Relaxed surfaces of S3Al2 (P31c)

Miller indices refer to the conventional cell with roughly a = 9.4 Å, c = 18.1 Å. A slab's termination, or an adsorbate's site, needn't be the most stable one. Unless it was free, the lattice is the bulk crystal's, which may come from another functional.

A (0001) slab (28 Al and 42 S atoms), relaxed in r2SCAN+rVV10 with the first 28 atoms held:
70
Lattice="9.4197 0 0 -4.7098 8.1577 0 0 0 28.8912" pbc="T T F"
Al 2.021 0.397 11.62
Al 8.066 1.552 11.62
Al 4.71 2.719 11.629
Al 1.347 3.893 11.631
Al -2.012 5.045 11.631
Al 4.043 6.209 11.62
Al 0.665 7.378 11.631
S 0.661 1.949 12.743
S -3.352 6.61 12.743
S 2.691 7.756 12.743
S 4.034 0.784 12.763
S 6.724 3.102 12.763
S 3.371 4.272 12.763
S 0 5.438 12.773
S 4.71 2.719 16.118
S -1.34 3.887 16.122
S 2.014 5.053 16.122
S -0.673 7.375 16.122
S 7.401 0.402 16.151
S 1.357 1.547 16.151
S 5.371 6.208 16.151
Al 0 0 17.126
Al 3.379 1.16 17.118
Al 6.725 2.346 17.118
Al 0.674 3.499 17.115
Al 4.025 4.651 17.118
Al -2.017 5.825 17.115
Al 1.343 6.992 17.115
S 4.037 0.779 6.933
S 0.671 1.945 6.935
S 6.727 3.107 6.933
S 3.366 4.272 6.933
S 0 5.438 6.929
S -3.361 6.604 6.935
S 2.69 7.766 6.935
Al 0 0 7.945
Al 6.056 1.165 7.949
Al 2.69 2.331 7.949
Al -0.676 3.5 7.948
Al 5.383 4.662 7.949
Al 2.017 5.822 7.948
Al -1.341 6.993 7.948
S 0 0 10.111
S 6.053 1.165 10.117
S 2.692 2.333 10.117
S -0.676 3.501 10.116
S 5.385 4.66 10.117
S 2.016 5.822 10.116
S -1.34 6.993 10.116
S 0 0 19.293
S 3.372 1.163 19.286
S 6.726 2.339 19.286
S 0.673 3.497 19.283
S 4.031 4.655 19.286
S -2.018 5.827 19.283
S 1.345 6.992 19.283
Al 5.379 0.778 20.808
Al -0.671 1.942 20.807
Al 2.694 3.111 20.808
Al 6.057 4.269 20.808
Al 0 5.438 20.804
Al 3.363 6.605 20.807
Al -2.692 7.768 20.807
S 7.399 0.39 21.905
S 1.348 1.555 21.905
S 4.71 2.719 21.911
S -1.344 3.884 21.906
S 2.018 5.052 21.906
S 5.382 6.212 21.905
S -0.674 7.379 21.906

A (10-10) slab (56 Al and 84 S atoms), relaxed in r2SCAN+rVV10 with the first 76 atoms held:
140
Lattice="9.4197 0 0 0 18.3167 0 0 0 31.8028" pbc="T T F"
S 3.369 0.04 11.631
S 3.371 5.839 11.63
Al 6.057 13.866 11.636
Al 1.347 4.707 12.009
S 8.079 9.198 12.014
S 8.081 14.997 12.016
Al 8.735 1.036 12.395
S 8.738 3.226 12.396
Al 0.674 10.191 12.403
S 0.675 12.383 12.403
S 6.724 0.04 12.797
S 6.724 5.839 12.799
Al 2.698 13.866 12.789
Al 4.71 4.705 13.182
S 4.71 9.194 13.182
S 4.71 15.007 13.182
Al 2.693 1.033 13.568
S 2.692 3.224 13.568
Al 6.725 10.194 13.555
S 6.725 12.385 13.558
S 0.661 0.069 13.952
S 0.661 5.819 13.952
Al 8.753 13.855 13.953
Al 8.066 4.696 14.35
S 1.357 9.227 14.354
S 1.357 14.977 14.354
Al 6.053 1.033 14.736
S 6.052 3.224 14.737
Al 3.379 10.194 14.741
S 3.376 12.385 14.739
S 4.036 0.04 15.119
S 4.034 5.839 15.118
Al 5.375 13.866 15.121
Al 2.021 4.696 15.505
S 7.401 9.227 15.5
S 7.401 14.977 15.5
Al 0 1.044 15.901
S 0 3.23 15.901
Al 0 10.202 15.901
S 0 12.388 15.901
S 7.401 0.069 16.303
S 7.401 5.819 16.303
Al 2.021 13.855 16.298
Al 5.375 4.707 16.681
S 4.036 9.198 16.684
S 4.034 14.997 16.685
Al 3.379 1.036 17.062
S 3.376 3.226 17.064
Al 6.053 10.191 17.067
S 6.052 12.383 17.066
S 1.357 0.069 17.449
S 1.357 5.819 17.449
Al 8.066 13.855 17.453
Al 8.753 4.696 17.85
S 0.661 9.227 17.851
S 0.661 14.977 17.851
Al 6.725 1.036 18.248
S 6.725 3.226 18.244
Al 2.693 10.191 18.234
S 2.692 12.383 18.235
S 4.71 0.036 18.621
S 4.71 5.849 18.621
Al 4.71 13.863 18.621
Al 2.698 4.707 19.014
S 6.724 9.198 19.006
S 6.724 14.997 19.003
Al 0.674 1.033 19.4
S 0.675 3.224 19.4
Al 8.735 10.194 19.408
S 8.738 12.385 19.407
S 8.079 0.04 19.788
S 8.081 5.839 19.787
Al 1.347 13.866 19.794
Al 6.057 4.707 20.166
S 3.369 9.198 20.172
S 3.371 14.997 20.173
S 5.423 3.052 6.613
S 8.352 5.963 6.742
Al 7 4.38 7.462
S 2.516 5.851 7.833
S 3.017 0.568 8.04
S 8.755 3.038 8.129
Al 4.961 1.608 8.163
S 2.286 12.299 8.191
Al 0.409 5.31 8.251
S 8.97 9.487 8.332
S 6.357 18.128 8.852
Al 1.292 10.563 8.99
S 5.927 5.473 9.249
Al 7.803 1.511 9.361
Al 3.632 5.025 9.52
S 5.491 9.421 9.503
Al 3.439 13.578 9.672
S 5.217 14.867 9.713
Al 2.159 1.12 9.944
Al 7.535 10.209 9.866
S 7.586 12.474 9.89
S 2.225 3.294 10.238
S 0.023 0.266 10.406
S 5.914 2.517 10.409
S 9.362 5.902 10.448
Al 9.291 13.655 10.719
S 1.826 14.849 10.691
S 2.058 9.358 10.787
Al 5.483 0.374 10.919
Al 7.409 4.888 10.898
Al 4.201 10.083 11.105
S 4.086 12.294 11.46
S 4.086 3.135 20.343
Al 4.201 0.925 20.698
Al 5.483 9.532 20.884
Al 7.409 14.047 20.905
S 2.058 0.199 21.016
Al 9.291 4.497 21.084
S 1.826 5.691 21.112
S 0.023 9.424 21.396
S 5.914 11.675 21.394
S 9.362 15.06 21.355
S 2.225 12.452 21.565
Al 7.535 1.051 21.936
S 7.586 3.315 21.912
Al 2.159 10.278 21.858
Al 3.439 4.419 22.131
S 5.217 5.709 22.09
S 5.491 0.262 22.299
Al 3.632 14.183 22.283
Al 7.803 10.669 22.441
S 5.927 14.631 22.554
Al 1.292 1.404 22.813
S 6.357 8.969 22.951
S 8.97 0.329 23.47
S 2.286 3.141 23.611
Al 4.961 10.767 23.639
Al 0.409 14.469 23.551
S 8.755 12.196 23.674
S 3.017 9.726 23.763
S 2.516 15.01 23.97
Al 7 13.538 24.341
S 8.352 15.122 25.061
S 5.423 12.21 25.19

A (10-12) slab (56 Al and 84 S atoms), relaxed in r2SCAN+rVV10 with the first 86 atoms held:
140
Lattice="9.4197 0 0 0 24.5294 0 0 0 29.9274" pbc="T T F"
S 4.71 22.352 11.299
Al 4.025 11.358 11.376
S 7.401 17.755 11.385
Al 0.674 23.615 11.38
Al 3.356 3.888 11.497
S 8.744 5.252 11.683
Al 8.753 15.889 11.793
S 5.371 9.6 11.896
S 4.028 1.491 11.977
S 0.675 13.758 11.971
S 1.357 16.993 12.24
S 1.357 21.597 12.196
Al 6.725 22.851 12.243
Al 7.403 10.575 12.251
Al 0 3.117 12.374
S 5.371 4.461 12.54
S 8.746 8.802 12.748
Al 2.698 15.122 12.67
S 0.675 0.721 12.838
S 4.028 12.992 12.834
Al 1.343 9.798 13.122
S 4.71 16.236 13.135
S 7.401 20.835 13.052
Al 3.379 22.062 13.128
Al 6.057 2.339 13.252
S 2.014 3.71 13.414
Al 6.057 14.356 13.53
S 2.691 8.036 13.652
S 7.402 12.211 13.708
S 6.725 24.484 13.702
S 4.036 20.025 13.917
Al 4.71 9.031 14
S 8.081 15.453 13.999
Al 0 21.296 14
Al 2.698 1.572 14.112
S 8.081 2.932 14.288
Al 0 13.573 14.405
S 6.067 7.274 14.507
S 1.343 11.434 14.58
S 3.376 23.698 14.584
S 0.661 19.271 14.807
Al 8.089 8.254 14.861
S 2.014 14.675 14.873
Al 6.053 20.512 14.863
Al 8.753 0.79 14.975
S 4.71 2.163 15.165
Al 3.356 12.791 15.271
S 0 6.47 15.36
S 4.71 10.663 15.454
S 0 22.928 15.454
Al 2.015 7.465 15.747
S 5.371 13.893 15.72
S 6.724 18.481 15.65
Al 2.693 19.736 15.735
Al 5.375 0.021 15.854
S 1.357 1.361 16.021
Al 6.731 12.022 16.133
S 3.369 5.696 16.235
S 8.086 9.888 16.319
S 6.052 22.149 16.32
S 3.369 17.705 16.521
Al 5.384 6.696 16.605
S 8.744 13.133 16.604
Al 8.735 18.958 16.613
Al 2.021 23.759 16.726
S 7.401 0.599 16.876
Al 0.665 11.248 17.019
S 6.724 4.92 17.106
S 2.015 9.102 17.201
S 2.692 21.372 17.193
S 0 16.926 17.391
Al 8.735 5.932 17.468
S 2.691 12.329 17.476
Al 5.384 18.189 17.472
Al 8.066 22.991 17.588
S 4.034 24.355 17.775
Al 4.043 10.463 17.884
S 0.661 4.174 17.988
S 5.385 8.332 18.063
S 8.738 20.594 18.069
Al 2.693 5.149 18.342
S 6.067 11.567 18.331
S 6.067 16.171 18.288
Al 2.015 17.425 18.334
Al 4.71 22.221 18.466
S 0.661 23.565 18.631
S 2.986 2.18 7.039
S 8.905 1.37 7.842
Al 4.623 2.518 8.389
S 1.491 13.161 8.515
S 5.48 0.424 8.749
Al 1.52 1.747 8.662
S 5.404 4.404 9.122
S 4.736 12.168 9.335
Al 3.326 14.029 9.293
Al 7.636 0.715 9.474
S 3.909 16.042 9.634
S 2.03 24.103 9.581
Al 6.742 12.807 10.049
S 1.615 3.448 10.124
S 8.151 11.117 10.101
S 7.224 14.863 10.244
Al 0.786 12.241 10.399
S 8.087 23.166 10.413
Al 4.065 24.405 10.479
Al 6.92 4.332 10.879
S 2.025 10.388 10.982
Al 5.664 16.47 11.086
S 7.509 2.143 11.178
S 8.774 7.672 18.791
Al 7.313 9.712 18.764
S 5.417 19.864 18.867
S 4.013 3.6 19.135
S 9.356 10.834 19.213
Al 7.899 16.899 19.207
Al 1.184 21.517 19.324
Al 6.074 4.355 19.373
S 6.679 22.896 19.531
S 2.651 6.961 19.596
Al 1.322 9.024 19.682
S 7.495 2.777 20.032
S 3.339 10.065 20.114
Al 9.293 3.941 20.166
S 2.604 17.996 20.26
Al 7.031 20.809 20.385
S 3.19 21.915 20.362
S 6.204 6.083 20.846
Al 4.605 8.115 20.751
Al 7.872 7.57 20.922
S 6.589 9.4 20.991
S 9.269 20.89 21.135
S 8.522 17.349 21.202
Al 0.821 18.841 21.486
Al 3.814 20.182 21.693
Al 1.958 6.612 21.76
S 0.401 8.299 21.823
S 0.87 4.647 21.932
S 5.928 20.23 22.232
S 3.718 7.476 22.728
S 2.287 19.38 23.075

A (10-11) slab (56 Al and 84 S atoms), relaxed in r2SCAN+rVV10 with the first 94 atoms held:
140
Lattice="9.4197 0 0 4.7098 20.0511 0 0 0 32.4057" pbc="T T F"
S 6.724 12.438 11.438
S 10.777 16.166 11.396
Al 12.799 17.207 11.436
Al 6.731 1.133 11.503
S 8.744 2.334 11.614
Al 10.767 11.083 11.7
S 5.385 9.416 11.797
Al 2.015 6.948 11.959
S 6.067 5.74 12.295
S 12.796 19.207 12.329
S 3.371 11.962 12.507
S 4.71 15.659 12.453
Al 6.725 16.724 12.52
Al 0.665 0.664 12.582
S 2.691 1.833 12.689
Al 7.408 10.614 12.752
S 11.435 8.948 12.853
Al 8.089 6.466 13.043
S 2.691 5.274 13.342
S 6.725 18.726 13.408
S 8.079 15.187 13.522
Al 4.043 0.179 13.645
S 9.42 11.496 13.576
Al 10.094 16.252 13.571
S 6.067 1.367 13.736
Al 4.043 10.13 13.812
S 8.086 8.467 13.932
Al 4.71 6.001 14.106
S 8.746 4.765 14.412
S 10.095 18.254 14.463
S 6.067 10.992 14.635
S 11.433 14.713 14.587
Al 4.025 15.786 14.625
Al 12.117 19.766 14.714
S 9.42 0.918 14.818
Al 10.085 9.665 14.884
S 4.71 7.997 14.995
Al 1.343 5.517 15.166
S 5.371 4.317 15.49
S 13.448 17.787 15.518
S 2.691 10.526 15.681
S 5.371 14.269 15.654
Al 7.403 15.306 15.696
Al 6.057 19.297 15.766
S 3.371 0.434 15.88
Al 6.731 9.176 15.954
S 10.762 7.519 16.057
Al 7.403 5.042 16.232
S 2.014 3.821 16.533
S 7.402 17.308 16.587
S 8.746 13.768 16.708
S 8.744 10.062 16.772
Al 10.763 14.831 16.762
Al 9.42 18.818 16.837
S 11.434 20.009 16.949
Al 3.356 8.706 17.009
S 7.402 7.043 17.124
Al 4.025 4.567 17.306
S 8.079 3.346 17.598
S 10.762 16.833 17.654
S 5.371 9.57 17.829
S 12.111 13.313 17.802
Al 4.71 14.367 17.832
Al 12.776 18.335 17.9
S 5.371 19.522 17.994
Al 9.42 8.239 18.079
S 4.028 6.568 18.195
Al 10.094 4.095 18.357
S 4.71 2.867 18.663
S 4.71 16.364 18.721
S 6.067 12.847 18.848
S 11.434 9.119 18.89
Al 8.089 13.888 18.888
Al 6.731 17.865 18.955
S 8.744 19.066 19.066
S 10.095 6.097 19.249
Al 6.057 7.764 19.152
Al 6.725 3.629 19.411
S 1.357 2.421 19.747
S 8.086 15.888 19.781
S 9.42 12.34 19.905
S 8.081 8.643 19.959
Al 11.435 13.405 19.972
Al 10.085 17.396 20.034
S 12.111 18.565 20.141
Al 2.698 7.295 20.204
S 6.725 5.629 20.305
Al 3.379 3.147 20.495
S 7.401 1.955 20.794
S 11.435 15.407 20.86
S 4.71 8.178 21.028
S 3.369 11.868 20.974
Al 5.384 12.934 21.023
Al 4.043 16.911 21.097
S 4.369 8.366 6.752
S 7.314 11.116 7.802
S 10.234 8.259 7.969
Al 5.722 9.596 8.004
Al 2.944 8.562 8.423
S 6.75 7.559 9
S 3.894 10.704 8.964
Al 8.889 7.943 9.654
Al 8.239 11.612 9.756
S 10.25 12.522 10.047
S 3.373 6.894 10.106
S 9.905 20.001 10.294
S 7.447 17.023 10.419
Al 5.443 7.404 10.797
Al 9.37 17.955 10.794
Al 4.791 11.373 10.891
S 8.779 9.745 10.964
S 9.422 6.245 11.184
S 6.043 18.142 21.202
Al 8.516 6.895 21.345
Al 9.24 2.922 21.453
S 5.445 14.996 21.748
S 10.765 7.285 22.071
Al 7.418 16.504 22.138
S 4.026 4.183 22.187
S 6.755 11.52 22.164
Al 8.911 12.295 22.162
S 9.407 17.645 22.298
S 8.789 14.452 22.729
Al 5.335 6.912 22.829
Al 2.291 5.432 23.028
S 9.875 4.032 23.179
S 7.452 7.112 23.311
Al 2.809 11.925 23.319
Al 10.717 15.932 23.343
S 12.692 17.263 23.319
S 10.199 11.04 23.36
Al 4.56 15.516 23.817
S 12.342 14.029 24.192
S 3.785 6.483 24.341
Al 5.981 11.856 24.296
S 4.224 10.626 24.443
S 6.539 16.457 24.437
Al 8.082 14.817 24.874
S 9.887 15.931 25.492
S 7.021 13.041 25.756
